Relaxed surfaces of SrFe2P4O14 (P-1)

Miller indices refer to the conventional cell with roughly a = 4.8 Å, b = 7.1 Å, c = 7.8 Å, alpha = 89.8°, beta = 87.6°, gamma = 73.1°. A slab's termination, or an adsorbate's site, needn't be the most stable one. Unless it was free, the lattice is the bulk crystal's, which may come from another functional.

A (11-2) slab (8 Fe, 56 O, 16 P and 4 Sr atoms), relaxed in r2SCAN+U with the first 34 atoms held:
84
Lattice="7.3473 0 0 3.5947 12.1045 0 0 0 26.4549" pbc="T T F"
P 3.129 6.311 11.171
O 3.895 11.514 11.384
O 3.424 2.165 11.545
P 7.574 6.12 11.563
O 7.837 1.871 11.681
Fe 1.898 3.409 11.778
Sr 5.572 3.409 11.778
Fe 3.695 9.461 11.778
O 3.307 4.947 11.875
P 3.57 0.698 11.992
O 7.719 4.654 12.01
O 3.496 7.409 12.171
P 0.668 0.508 12.385
O 2.224 0.325 12.75
O 7.391 7.055 12.732
O 9.377 9.81 12.739
O 4.722 0.621 12.957
O 4.646 9.607 13.498
O 7.338 0.418 13.716
O 1.977 3.173 13.722
O 7.144 9.902 13.705
P 8.7 9.72 14.07
O 5.872 2.819 14.283
O 8.996 5.574 14.445
P 5.798 9.529 14.462
O 6.061 5.281 14.58
Fe 5.673 0.766 14.677
Sr 3.796 6.819 14.677
Fe 7.47 6.819 14.677
O 8.878 8.356 14.774
P 1.794 4.108 14.891
O 5.943 8.063 14.909
O 9.067 10.818 15.071
P 6.239 3.917 15.284
O 5.403 4.692 7.475
O 0.874 2.544 7.683
O 3.311 3.346 7.784
O 9.171 8.609 7.793
O 5.435 2.08 8.171
P 4.861 3.467 8.246
P 2.071 2.698 8.546
O 5.776 7.892 8.508
O 8.781 11.008 8.569
O 5.797 10.437 8.691
Sr 7.24 0.432 8.76
O 2.492 1.217 8.9
Fe 5.379 6.039 8.942
P 8.997 9.45 8.971
Fe 7.121 11.786 9.004
P 6.053 9.075 9.429
O 4.903 4.031 9.671
O 1.838 3.504 9.815
O 3.748 6.457 9.81
O 7.61 9.117 9.781
O 10.06 9.463 10.052
O 6.464 6.168 10.546
O 8.919 6.489 10.814
O 5.353 9.044 10.759
O 7.378 11.83 10.859
O 7.796 3.739 15.641
O 5.585 10.502 15.596
O 4.015 1.184 15.696
O 2.904 4.06 15.909
O 6.655 0.765 16.403
O 5.62 3.77 16.645
O 7.53 6.723 16.64
O 1.758 1.11 16.674
O 4.465 6.197 16.784
P 3.315 1.153 17.026
P 0.371 0.777 17.484
Fe 3.989 4.188 17.513
Fe 5.842 10.546 17.451
O 6.876 9.01 17.555
Sr 9.476 9.796 17.695
O 7.165 11.895 17.763
O 3.592 2.335 17.946
P 7.297 7.53 17.909
O 4.181 11.324 17.886
P 4.507 6.761 18.208
O 3.933 8.148 18.284
O 7.544 1.619 18.662
O 6.057 6.881 18.671
O 8.494 7.684 18.772
O 3.965 5.536 18.98

A (110) slab (6 Fe, 42 O, 12 P and 3 Sr atoms), relaxed in r2SCAN+U:
63
Lattice="7.3473 0 0 -0.2016 7.8461 0 0 0 31.0193" pbc="T T F"
O 1.73 6.259 7.683
O 5.56 5.723 7.811
P 1.431 6.202 9.1
P 5.912 5.679 9.217
O 0.137 5.355 9.529
O 1.179 7.63 9.788
O 2.587 5.687 10.031
O 5.711 7.07 9.982
O 5.206 4.62 10.107
Sr 3.692 0.119 10.776
Fe 7.326 0.028 11.043
Fe 3.635 4.497 11.133
O 1.989 3.642 11.786
O 5.85 1.018 11.892
O 1.379 1.22 12.125
O 4.552 3.076 12.212
O -0.017 6.401 12.223
O 3.932 5.984 12.41
O 7.068 3.097 12.581
P 1.276 2.656 12.67
P 5.705 2.284 12.766
P 7.168 6.295 13.713
P 4.291 5.881 13.894
O 5.841 5.474 14.018
O 5.513 1.967 14.232
O 1.665 2.7 14.153
O 1.024 5.626 14.321
O 6.999 7.653 14.399
O 4.084 7.277 14.488
O 3.602 4.782 14.634
Sr 2.021 0.463 15.51
Fe 5.694 0.463 15.51
Fe 1.92 4.386 15.51
O 0.238 3.991 16.385
O 7.104 1.495 16.531
O 4.188 1.119 16.62
O 2.816 3.146 16.699
O 5.674 6.805 16.787
O 2.175 6.072 16.866
O 5.346 3.299 17.002
P 6.896 2.892 17.125
P 4.019 2.478 17.306
P 2.564 6.116 18.349
P 5.482 6.488 18.253
O 4.12 5.675 18.438
O 7.255 2.789 18.61
O 3.857 2.372 18.796
O 6.635 5.696 18.807
O 2.461 7.552 18.894
O 5.337 7.754 19.127
O 1.851 5.13 19.233
Fe 0.205 4.275 19.886
Fe 4.063 0.898 19.976
Sr 0.35 0.807 20.243
O 5.981 4.152 20.912
O 5.477 1.703 21.037
O 1.253 3.086 20.988
O 2.661 1.143 21.231
O 3.703 3.417 21.49
P 5.275 3.093 21.802
P 2.409 2.57 21.92
O 5.628 3.049 23.209
O 2.109 2.513 23.336

A (1-12) slab (8 Fe, 56 O, 16 P and 4 Sr atoms), relaxed in r2SCAN+U with the first 34 atoms held:
84
Lattice="9.7223 0 0 3.0393 10.1678 0 0 0 28.5231" pbc="T T F"
O 6.057 4.379 12.186
O 11.742 7.332 12.164
P 7.338 3.687 12.577
O 3.061 9.508 12.842
O 6.718 7.092 12.916
Fe 3.512 0.778 12.957
O 3.345 4.632 12.999
Fe 5.032 5.862 12.957
Sr 9.893 5.862 12.957
O 7.002 2.216 13.073
P 2.726 8.037 13.338
O 4.007 7.344 13.729
O 8.043 4.391 13.751
O 2.013 1.463 14.038
P 7.185 7.937 14.122
O 6.719 9.359 14.085
O 4.795 1.826 14.247
O 8.695 7.744 14.276
O 6.771 0.212 14.438
P 6.305 1.633 14.401
O 11.477 8.107 14.485
O 9.483 2.226 14.794
O 5.447 5.179 14.772
P 1.042 1.534 15.185
O 6.488 7.355 15.45
O 10.145 4.939 15.525
O 6.772 2.479 15.607
Sr 3.597 3.709 15.566
Fe 8.458 3.709 15.566
Fe 9.978 8.793 15.566
O 0.707 0.063 15.682
P 6.152 5.884 15.946
O 7.433 5.191 16.337
O 1.748 2.238 16.359
O 7.049 1.315 7.603
P 7.684 0.812 8.812
O 4.723 6.073 8.806
O 11.191 9.504 8.803
O 8.891 1.736 9.279
O 7.845 9.376 9.599
O 2.399 6.535 9.682
Sr 5.88 8.135 9.789
P 3.793 5.934 9.957
O 6.704 0.86 10.129
Fe 11.467 8.252 10.222
O 3.543 4.413 10.416
O 3.495 9.186 10.406
Fe 9.695 2.712 10.6
P 8.804 9.837 10.661
O 9.775 8.667 11.025
O 4.495 6.564 11.19
O 8.299 3.665 11.4
O 1.344 3.988 11.509
O 0.541 1.302 11.619
P 3.922 10.004 11.613
P 2.878 3.816 11.747
O 3.292 2.381 11.782
O 5.408 9.779 11.764
O 5.098 0.207 11.907
O 8.392 9.364 16.616
O 10.198 7.19 16.741
P 10.612 5.755 16.776
O 11.122 9.959 16.76
O 3.227 8.269 16.904
P 12.607 9.734 16.91
O 2.424 5.582 17.014
O 5.191 5.906 17.124
O 8.995 3.007 17.333
O 3.715 0.904 17.498
Fe 3.795 6.859 17.923
P 7.726 9.902 17.862
O 0.272 0.385 18.117
O 9.947 5.158 18.107
Fe 2.023 1.319 18.301
O 6.786 8.711 18.395
P 9.697 3.637 18.567
Sr 7.61 1.436 18.735
O 1.369 3.036 18.841
O 5.645 0.195 18.924
O 4.599 7.835 19.244
O 2.299 0.067 19.72
O 8.767 3.498 19.717
P 5.806 8.759 19.711
O 6.441 8.256 20.92

A (103) slab (10 Fe, 70 O, 20 P and 5 Sr atoms), relaxed in r2SCAN+U with the first 38 atoms held:
105
Lattice="7.1465 0 0 2.9042 15.5824 0 0 0 27.6166" pbc="T T F"
O 4.771 9.411 11.95
O 3.586 11.68 11.929
P 8.508 8.382 12.119
O 4.748 6.037 12.331
O 2.281 9.662 12.321
O 4.797 2.916 12.353
O 2.82 14.357 12.363
O 2.139 7.15 12.506
Sr 7.159 3.655 12.651
O 5.032 0.159 12.795
O 2.374 4.393 12.949
O 7.255 8.535 12.938
O 2.424 1.272 12.971
O 7.794 13.23 12.98
P 8.714 14.509 13.182
O 6.489 11.212 13.372
O 5.304 13.48 13.352
Fe 4.295 1.667 13.808
P 4.974 6.262 13.842
Fe 5.747 9.458 13.808
P 6.52 12.653 13.774
O 5.004 7.704 14.244
O 6.19 5.435 14.265
P 2.779 4.406 14.434
O 6.166 2.061 14.646
O 3.699 5.686 14.637
O 4.238 10.381 14.678
O 9.119 14.523 14.668
O 3.557 3.174 14.822
Sr 4.335 15.261 14.966
O 2.208 11.766 15.11
O 3.793 0.417 15.264
O 1.527 4.559 15.254
O 2.066 9.254 15.295
O 6.746 12.878 15.286
P 2.986 10.533 15.498
O 7.907 7.236 15.688
O 6.722 9.504 15.667
O 9.543 13.525 7.532
O 4.184 6.964 7.855
O 6.25 12.573 7.951
O 1.894 8.038 8.143
Sr 4.019 11.832 8.225
O 2.077 5.512 8.336
P 2.868 6.928 8.538
O 0.837 3.377 8.687
O 6.724 5.601 8.836
O 6.633 0.12 8.881
P 9.365 14.168 8.871
P 7.985 4.872 9.129
Fe 8.626 9.592 9.233
P 6.959 12.558 9.279
Fe 7.134 1.845 9.382
O 7.933 11.384 9.402
O 7.885 13.896 9.446
O 3.236 13.506 9.819
O 5.585 2.629 10.023
O 3.37 10.075 9.999
O 3.163 6.945 10.073
Sr 5.635 7.323 10.127
O 3.767 4.232 10.448
O 5.916 12.58 10.411
O 3.358 1.736 10.646
O 1.133 4.941 10.658
O 7.99 8.361 10.669
P 4.37 2.94 10.877
O 5.15 15.174 11.036
O 0.895 1.738 11.092
P 2.204 1.008 11.479
Fe 2.848 5.67 11.492
P 3.572 10.23 11.522
Fe 4.366 13.39 11.478
P 6.386 2.327 16.136
P 7.922 8.682 16.066
Fe 8.638 13.268 16.127
Fe 7.118 5.536 16.217
O 0.545 1.588 16.517
O 6.331 3.74 16.577
P 4.222 0.397 16.74
O 3.22 13.971 16.939
O 5.234 1.594 16.97
O 3.482 10.466 16.974
O 5.511 6.384 17.091
O 7.737 14.687 17.169
O 3.303 5.257 17.524
O 3.01 0.7 17.594
O 8.178 8.948 17.57
Sr 5.958 11.451 17.595
O 8.389 11.977 17.563
O 7.992 5.441 17.959
P 4.379 6.323 18.085
Fe 1.477 1.533 18.219
O 3.695 7.71 18.193
Fe 2.724 9.297 18.311
P 3.596 14.04 18.447
O 1.983 3.286 18.546
P 2.105 4.839 18.54
O 4.867 13.299 18.671
O 3.587 15.52 18.907
P 8.711 11.992 19.089
O 9.555 13.35 19.298
O 2.513 10.805 19.429
O 4.8 5.799 19.462
O 7.425 11.958 19.813
O 2.527 5.41 19.874

A (011) slab (6 Fe, 42 O, 12 P and 3 Sr atoms), relaxed in r2SCAN+U with the first 30 atoms held:
63
Lattice="4.8146 0 0 1.7792 10.4562 0 0 0 31.5746" pbc="T T F"
P 3.157 4.779 12.209
O 4.59 5.239 12.299
O 0.829 1.977 12.822
O 3.411 0.769 13.151
O 1.378 7.252 13.505
O 2.469 4.942 13.631
P 4.655 1.395 13.783
Sr 4.21 9.036 14.132
P 1.986 6.22 14.481
O 4.172 2.673 14.633
O 0.448 0.363 14.76
O 3.23 6.846 15.114
O 0.998 5.638 15.443
O 2.051 2.376 15.966
P 3.484 2.836 16.056
O 4.439 10.152 16.349
O 3.585 4.271 16.496
Fe 1.076 0.838 16.693
Fe 4.373 6.066 16.693
O 5.162 7.862 16.89
O 4.307 1.981 17.037
P 5.262 9.297 17.33
O 1.881 9.757 17.421
O 2.934 6.494 17.943
O 5.516 5.287 18.272
O 1.704 1.314 18.627
O 4.574 9.46 18.753
P 1.946 5.912 18.905
Sr 4.536 3.097 19.254
P 2.312 0.282 19.603
O 5.19 7.556 7.562
O 2.945 6.564 8.254
P 4.217 7.256 8.614
Sr 1.545 4.829 8.695
O 3.783 3.734 9.178
O 3.812 8.65 9.438
O 4.877 6.411 9.786
O 3.537 1.402 10.23
P 4.195 2.764 10.232
O 0.888 2.734 10.38
O 1.727 8.308 10.848
P 3.157 8.765 10.845
O 2.252 5.457 11.213
O 3.183 10.23 11.274
Fe 2.119 1.452 11.541
Fe 5.545 6.802 11.519
O 3.326 3.257 11.739
O 3.989 8.001 11.899
O 2.57 4.813 19.813
O 1.481 7.115 19.854
O 3.555 0.894 20.254
O 3.153 10.135 20.599
O 4.293 6.651 21.359
P 5.698 7.185 21.379
O 4.601 3.817 21.49
Fe 4.654 0.024 21.65
O 5.778 8.69 21.725
Fe 3.078 4.991 21.785
O 1.805 6.352 22.248
O 2.059 3.443 22.346
O 0.383 1.575 22.447
P 0.577 3.15 22.698
O 4.868 3.607 23.986

A (010) slab (8 Fe, 56 O, 16 P and 4 Sr atoms), relaxed in r2SCAN+U with the first 28 atoms held:
84
Lattice="7.8487 0 0 0.3999 9.6209 0 0 0 29.058" pbc="T T F"
O 0.8 2.908 12.121
O 1 7.718 12.121
O 7.015 0.762 12.889
O 7.215 5.573 12.889
P 5.572 0.214 12.955
P 5.772 5.024 12.955
O 2.916 3.543 13.207
O 3.116 8.353 13.207
O 4.545 1.245 13.303
O 4.745 6.056 13.303
O 5.781 3.778 13.842
O 5.981 8.589 13.842
Sr 0.189 2.704 14.529
Fe 4.113 2.704 14.529
Sr 0.389 7.514 14.529
Fe 4.313 7.514 14.529
O 2.445 1.63 15.216
O 2.645 6.44 15.216
O 3.681 4.163 15.755
O 3.881 8.973 15.755
O 5.31 1.865 15.851
O 5.51 6.676 15.851
P 2.454 0.384 16.103
P 2.654 5.194 16.103
O 1.211 4.646 16.169
O 1.411 9.456 16.169
O 7.426 2.5 16.937
O 7.626 7.31 16.937
Sr 7.417 0.307 8.005
O 2.023 8.706 8.234
O 3.396 1.431 8.564
O 2.302 3.734 8.618
O 3.473 6.649 8.715
O 5.76 8.868 8.937
P 2.428 2.301 9.215
O 5.056 4.181 9.169
P 2.362 7.611 9.178
O 0.979 1.792 9.4
Fe 3.346 4.97 9.527
O 1.14 6.751 9.503
O 7.383 4.634 10.11
P 6.087 3.876 10.249
P 6.311 8.646 10.301
O 7.708 9.336 10.304
O 6.316 2.393 10.449
O 2.973 8.096 10.613
O 2.947 2.634 10.783
O 6.417 7.198 10.752
Fe 8.036 6.196 11.056
Fe 7.896 1.361 11.151
O 2.167 4.919 11.233
O 5.31 4.503 11.52
O 5.52 9.403 11.47
O 1.613 0.425 11.829
P 2.198 3.508 11.879
P 2.275 8.571 11.968
P 6.151 1.647 17.09
O 6.413 0.173 17.229
P 6.228 6.711 17.179
O 3.116 5.715 17.538
O 2.906 0.815 17.588
O 6.259 5.3 17.825
Fe 0.53 8.858 17.907
Fe 0.39 4.023 18.001
O 2.009 3.021 18.306
O 5.479 7.584 18.275
O 5.453 2.122 18.445
O 2.11 7.826 18.609
O 0.718 0.883 18.754
P 2.115 1.572 18.757
P 2.339 6.343 18.809
O 1.043 5.584 18.948
Fe 5.08 5.248 19.531
O 7.286 3.468 19.555
O 7.447 8.427 19.658
P 5.998 7.918 19.843
P 6.064 2.608 19.88
O 3.37 6.037 19.889
O 2.666 1.351 20.121
O 4.953 3.57 20.343
O 6.124 6.484 20.44
O 5.03 8.787 20.494
O 6.403 1.513 20.824
Sr 0.609 0.291 21.053

A (123) slab (10 Fe, 70 O, 20 P and 5 Sr atoms, net moment 2 μB), relaxed in r2SCAN+U with the first 50 atoms held:
105
Lattice="10.1613 0 0 0.2336 12.3594 0 0 0 27.7024" pbc="T T F"
P 8.612 10.512 11.737
Fe 9.594 1.104 11.798
O 6.543 4.725 11.79
O 10.025 5.338 11.822
Fe 9.711 7.284 11.798
O 9.397 9.229 11.775
O 2.718 9.842 11.806
P 0.649 4.055 11.859
O 5.542 11.713 12.041
O 1.436 7.654 12.149
O 9.999 2.917 12.424
O 7.74 1.26 12.484
P 2.393 8.655 12.715
O 1.948 4.26 12.75
Sr 2.965 12.213 12.825
P 3.302 3.411 12.935
O 3.748 7.806 12.899
O 5.858 9.149 13.225
O 8.117 10.806 13.166
O 4.26 4.412 13.501
O 0.154 0.353 13.608
O 2.978 2.224 13.843
O 5.832 6.728 13.828
P 5.047 8.011 13.79
P 7.245 1.554 13.912
O 6.46 2.837 13.875
Fe 6.146 4.782 13.851
O 9.314 7.341 13.859
Fe 6.263 10.962 13.851
O 1.977 9.212 14.094
O 8.032 5.153 14.202
O 6.434 0.416 14.477
O 4.409 11.119 14.537
O 8.544 1.759 14.803
P 8.99 6.154 14.768
Sr 9.561 9.712 14.878
P 9.899 0.91 14.988
O 0.183 5.305 14.952
O 4.552 8.304 15.219
O 2.293 6.648 15.278
O 0.695 1.911 15.554
O 6.984 10.211 15.661
P 1.482 5.509 15.843
O 2.895 0.336 15.928
Fe 2.581 2.281 15.904
O 2.267 4.227 15.881
O 5.749 4.84 15.912
Fe 2.698 8.461 15.904
O 9.808 12.082 15.896
P 3.914 11.412 15.965
O 8.234 0.822 7.895
O 9.934 2.746 7.896
O 4.9 6.713 7.916
P 9.351 1.503 8.547
O 0.454 0.456 8.706
Sr 9.565 4.73 8.898
O 2.717 1.569 9.134
P 4.36 6.595 9.271
O 7.244 4.832 9.475
O 2.573 11.42 9.485
P 1.754 0.485 9.583
O 3.558 5.326 9.61
O 3.512 7.866 9.71
O 6.099 0.175 9.836
Fe 2.986 3.451 9.756
Fe 3.389 9.725 9.939
O 5.122 10.304 9.966
O 9.003 1.912 10.057
O 1.107 3.822 10.417
O 5.597 6.613 10.386
Sr 6.544 2.423 10.558
P 6.045 11.325 10.636
P 6.873 5.718 10.665
O 7.344 10.365 10.819
O 8.02 6.734 10.945
O 1.324 0.751 11.051
O 9.479 11.621 11.211
O 3.752 2.843 11.584
O 8.583 6.693 16.157
O 3.03 10.297 16.48
O 4.325 2.773 16.621
O 0.763 8.756 16.657
O 5.173 11.528 16.895
P 5.375 3.828 17.031
P 6.451 10.543 17.069
O 6.705 2.92 17.266
O 0.952 5.825 17.252
Sr 5.557 6.953 17.296
O 3.227 7.737 17.694
Fe 9.08 12.213 17.739
Fe 9.374 6.037 17.829
O 6.112 9.318 17.832
O 7.381 11.534 17.784
O 8.764 1.715 17.927
O 8.674 4.311 17.986
P 0.267 9.012 18.095
O 5.077 4.674 18.229
O 9.841 10.412 18.204
P 7.897 2.98 18.355
O 9.483 7.872 18.516
O 1.533 8.987 19.046
P 2.693 7.858 19.134
O 7.47 2.922 19.748
O 2.125 6.587 19.71
O 3.746 8.303 20.107

A (113) slab (10 Fe, 70 O, 20 P and 5 Sr atoms, net moment 2 μB), relaxed in r2SCAN+U with the first 40 atoms held:
105
Lattice="7.3473 0 0 -2.2223 15.3148 0 0 0 27.3003" pbc="T T F"
P 1.8 3.111 11.702
P 4.703 3.42 12.01
O 0.648 3.998 12.087
O 1.618 1.703 12.21
O 3.637 11.997 12.226
O 3.146 3.707 12.3
O 1.673 9.228 12.283
O 5.38 4.652 12.524
Fe -0.302 5.674 12.504
O 1.363 6.695 12.484
O -0.775 12.03 12.547
O -2.052 14.632 12.461
O 5.07 2.119 12.726
O 3.596 7.64 12.709
O 5.125 9.645 12.799
O 0.883 14.665 12.783
O 6.094 7.349 12.922
P 2.04 7.927 12.999
P 4.942 8.237 13.306
Sr 1.372 11.409 13.65
Fe 5.046 11.409 13.65
P 5.15 14.581 13.994
P 0.705 14.891 14.301
O 6.22 0.154 14.378
O 1.862 8.153 14.517
O 4.967 13.173 14.501
O -0.103 5.384 14.574
O -0.852 15.178 14.591
O 3.604 0.808 14.816
Fe 5.269 1.829 14.796
O -0.413 2.851 14.776
O 4.797 8.186 14.839
O 3.52 10.788 14.753
O 1.821 3.796 15
O 1.072 13.59 15.017
O 3.349 5.8 15.091
O -0.893 10.821 15.075
O 4.319 3.505 15.213
P 0.264 4.083 15.291
P 3.167 4.392 15.598
O 5.012 14.966 7.4
O 3.732 7.622 7.501
O 0.258 2.01 7.909
O 2.182 0.301 8.009
O 3.571 2.341 8.182
O -0.569 6.426 8.225
P 0.647 0.624 8.327
O 4.739 0.128 8.461
P 3.498 0.876 8.718
P 3.672 7.211 8.897
Sr -0.247 4.156 8.99
O 3.547 5.625 9.056
Fe 3.489 3.839 9.259
P -0.794 7.136 9.528
O 5.019 7.528 9.739
O 0.408 0.372 9.823
O 2.581 7.81 9.794
O -0.049 8.426 9.815
O 3.411 13.029 9.979
O 3.175 0.802 10.238
O 1.902 3.296 10.16
O 3.131 10.503 10.201
Fe 1.568 9.374 10.274
O 5.371 11.481 10.414
O 4.906 3.285 10.476
O -0.335 13.431 10.518
O -0.516 6.031 10.6
O 0.494 11.064 10.632
P 3.793 11.778 10.682
P -0.613 12.016 10.999
Sr 3.227 15.159 10.961
Fe -0.479 15.205 11.322
Sr -0.35 7.568 15.752
Fe 3.289 7.605 15.979
P 3.373 10.786 16.29
P -1.024 11.058 16.587
O 5.52 1.448 16.717
O 2.305 11.751 16.724
O 0.068 4.256 16.823
O 3.1 9.377 16.797
O 4.772 11.26 16.922
Fe 1.246 13.497 16.981
O 3.024 4.28 17.152
O 1.738 6.945 17.244
O -0.32 12.252 17.16
O 4.749 7.056 17.263
O -0.584 9.737 17.263
O 2.872 14.366 17.506
O 0.221 15.02 17.543
O -2.208 15.311 17.598
P 5.815 0.362 17.788
Fe 1.434 3.746 18.069
O 1.493 1.942 18.221
Sr 5.14 3.287 18.248
P 1.359 0.352 18.418
P 1.767 6.71 18.767
P 4.758 6.821 18.792
Fe -0.438 8.887 18.985
O 5.571 1.049 19.1
O 5.349 5.494 19.137
O 1.315 5.289 19.15
O 3.238 6.833 19.292
O 0.994 7.764 19.52
O 5.333 8.018 19.531
O -0.91 15.306 19.83

A (102) slab (8 Fe, 56 O, 16 P and 4 Sr atoms), relaxed in r2SCAN+U with the first 37 atoms held:
84
Lattice="7.1465 0 0 -2.8241 11.8351 0 0 0 29.2968" pbc="T T F"
O 0.994 7.823 11.889
O 0.437 0.325 12.344
O 4.975 1.45 12.299
O 2.179 5.603 12.354
O 2.945 2.892 12.452
P 2.21 7.095 12.466
O 4.809 9.103 12.977
Fe 1.437 3.968 13.124
Sr 0.025 9.885 13.124
O 2.387 10.668 13.272
P 0.664 0.841 13.782
O -0.072 5.043 13.797
O 0.694 2.333 13.895
O 5.045 6.486 13.949
O 2.436 7.611 13.904
O 1.88 0.113 14.359
O 4.902 4.059 14.622
P 5.822 5.353 14.57
Fe 4.307 8.162 14.648
O 6.536 0.431 14.674
P 2.792 10.971 14.726
O 2.412 4.377 14.938
O 3.569 9.839 15.347
O 3.597 2.157 15.402
O -0.968 8.714 15.393
P 3.628 3.649 15.514
O 1.539 11.281 15.5
O -0.919 5.657 16.025
Fe 2.855 0.522 16.173
Sr 1.443 6.439 16.173
O 3.805 7.222 16.32
O 1.346 1.597 16.845
P -0.742 9.23 16.831
O -0.711 10.722 16.943
O -0.684 3.04 16.998
O 3.854 4.165 16.953
O 0.474 8.502 17.407
O 6.448 0.46 7.421
O 4.279 1.438 8.202
P 5.398 0.411 8.472
O 1.891 10.788 8.545
Sr 1.289 1.388 9.04
O -0.596 10.948 9.084
O -0.414 3.346 9.19
O 0.714 8.761 9.299
P 0.685 10.312 9.495
O 6.06 0.61 9.854
O 3.396 1.918 10.286
Fe -0.058 7.36 10.282
O -0.613 5.592 10.362
P -0.637 4.024 10.493
O -1.536 8.375 10.766
O 3.689 9.946 10.87
O 1.088 10.69 10.944
O 5.027 3.716 11.127
P 4.082 2.452 11.536
O 0.39 3.59 11.522
P 4.381 8.811 11.522
O 3.45 7.523 11.573
Fe 2.904 11.647 11.569
P 0.158 1.954 17.668
Fe 5.756 4.714 17.677
P 4.221 7.49 17.76
O -1.948 8.742 17.775
O 6.351 0.65 17.864
O 3.821 1.021 18.009
O 0.293 5.721 18.424
O 4.81 6.291 18.428
O 3.007 7.912 18.567
P 4.996 0.365 18.686
O 2.051 10.675 18.756
Fe 1.519 8.926 18.947
O 0.664 2.318 19.085
Sr 2.892 3.62 19.408
O 5.463 3.888 19.511
P 0.512 6.154 19.904
O 0.674 7.688 20.047
O 5.199 0.88 20.106
O 1.604 5.34 20.486
Fe 6.483 2.195 20.602
O -0.861 5.96 20.717
P 5.508 4.587 20.949
O 4.117 4.775 21.397
O -0.72 3.69 21.787

A (10-1) slab (6 Fe, 42 O, 12 P and 3 Sr atoms), relaxed in r2SCAN+U with the first 24 atoms held:
63
Lattice="7.1465 0 0 1.4305 9.2668 0 0 0 27.8901" pbc="T T F"
O 7.829 6.356 11.79
Sr 1.418 2.452 11.998
O 3.585 7.815 12.207
O 4.963 4.638 12.404
O 6.203 2.18 12.747
P 5.798 0.695 12.811
O 8.481 9.149 12.992
P 7.798 6.004 13.244
O 7.572 4.501 13.521
O 2.387 0.9 13.834
O 6.523 6.818 13.793
Fe 5.701 3.678 13.945
Fe 2.843 8.311 13.945
O 4.878 0.538 14.097
O 1.867 6.455 14.056
O 3.83 2.854 14.369
P 3.603 1.352 14.646
O 4.351 7.474 14.898
O 5.198 5.176 15.143
P 5.604 6.66 15.079
O 6.438 2.717 15.487
O 2.1 8.808 15.683
Sr 2.836 4.904 15.892
O 3.573 1 16.1
O 5.042 7.307 7.694
O 6.674 3.172 7.932
Sr 0.164 0.31 8.617
P 5.896 7.695 8.818
O 6.324 9.215 8.781
O 7.227 6.935 9.038
P 6.666 3.423 9.391
O 5.399 4.322 9.878
O 2.536 7.67 9.883
O 0.758 4.159 9.971
O 6.571 2.068 10.141
Fe 1.443 6.011 10.123
Fe 4.351 1.241 10.15
O 5.073 7.538 10.229
O 2.321 0.435 10.418
O 3.207 5.245 10.676
P 3.719 8.181 10.754
O 3.728 2.865 11.051
P 4.316 4.294 11.067
O 4.991 0.205 11.653
O 6.393 7.134 16.262
P 7.154 3.068 16.793
O 7.635 4.549 16.828
O 1.244 2.228 17.008
P 2 8.437 17.153
O 1.757 6.927 17.372
O 7.833 9.204 17.668
Fe 2.819 1.338 17.778
O 3.679 3.256 17.767
Fe 6.94 6.151 17.782
O 6.179 2.838 17.998
O 3.183 8.966 17.958
O 5.283 5.163 18.09
P 4.918 3.736 18.583
O 4.269 0.59 18.799
P 6.944 9.013 19.001
O 6.685 7.509 19.094
O 4.835 3.527 20.029
O 6.261 0.255 20.214

A (1-10) slab (8 Fe, 56 O, 16 P and 4 Sr atoms), relaxed in r2SCAN+U:
84
Lattice="7.8487 0 0 -0.2112 9.72 0 0 0 28.6794" pbc="T T F"
O 3.018 9.269 7.504
O 0.574 4.692 7.596
O 1.419 2.343 8.316
P 1.547 3.818 8.268
O 0.635 9.187 8.539
P 2.162 8.854 8.606
O 6.521 2.649 8.792
O 2.696 4.466 8.962
O 2.263 7.32 8.98
Fe 7.721 1.131 9.072
O 5.428 4.966 9.081
Fe 3.846 6.143 9.434
Sr 7.708 6.347 9.385
O 6.143 0.239 9.694
O 5.071 7.636 9.675
P 5.976 3.678 9.81
O 2.639 9.636 9.986
P 5.771 8.7 10.506
O 7.212 4.148 10.617
O 4.863 3.09 10.672
O 0.768 1.131 10.804
O 7.13 8.133 10.925
P 2.077 0.41 11.263
O 3.551 6.033 11.253
O 1.084 6.188 11.832
O 4.998 9.026 11.852
O 2.89 1.452 11.992
P 2.451 5.626 12.212
O 1.572 8.96 12.174
O 2.413 4.116 12.384
Fe 4.169 2.855 12.485
Sr 0.219 2.848 12.602
Fe 0.092 7.787 12.69
O 5.759 1.582 12.83
O 5.224 4.414 13.002
O 6.372 6.645 13.047
P 5.707 0.096 13.194
O 6.944 9.383 13.509
O 2.914 6.324 13.562
P 6.085 5.36 13.774
O 7.378 4.639 14.202
O 4.508 9.436 14.242
O 3.707 2.608 14.437
O 0.837 7.405 14.478
P 2.129 6.684 14.906
O 5.301 5.72 15.117
O 1.271 2.661 15.17
P 2.719 2.228 15.486
O 1.843 5.399 15.632
O 2.991 7.63 15.677
O 2.667 0.742 15.85
Fe 0.274 4.258 15.99
Sr 0.147 9.196 16.077
Fe 4.046 9.189 16.195
O 5.802 7.928 16.295
O 6.643 3.084 16.506
P 5.764 6.418 16.468
O 5.536 0.872 16.687
O 3.217 3.018 16.827
O 7.131 5.856 16.848
P 6.349 1.914 17.416
O 4.664 6.011 17.426
O 1.085 3.911 17.755
O 7.658 1.193 17.875
O 3.352 8.955 18.008
O 1.003 7.896 18.063
P 2.444 3.344 18.174
O 5.576 2.409 18.693
P 2.238 8.367 18.87
O 2.283 2.085 18.986
O 3.143 4.408 19.005
Fe 4.369 5.901 19.246
Sr 0.507 5.698 19.294
Fe 0.705 1.193 19.608
O 2.786 7.078 19.598
O 5.952 4.725 19.7
O 5.519 7.578 19.718
O 1.693 9.396 19.888
O 7.58 2.857 20.141
P 6.053 3.19 20.073
P 6.667 8.226 20.411
O 6.795 9.701 20.364
O 7.641 7.352 21.084
O 5.197 2.775 21.175
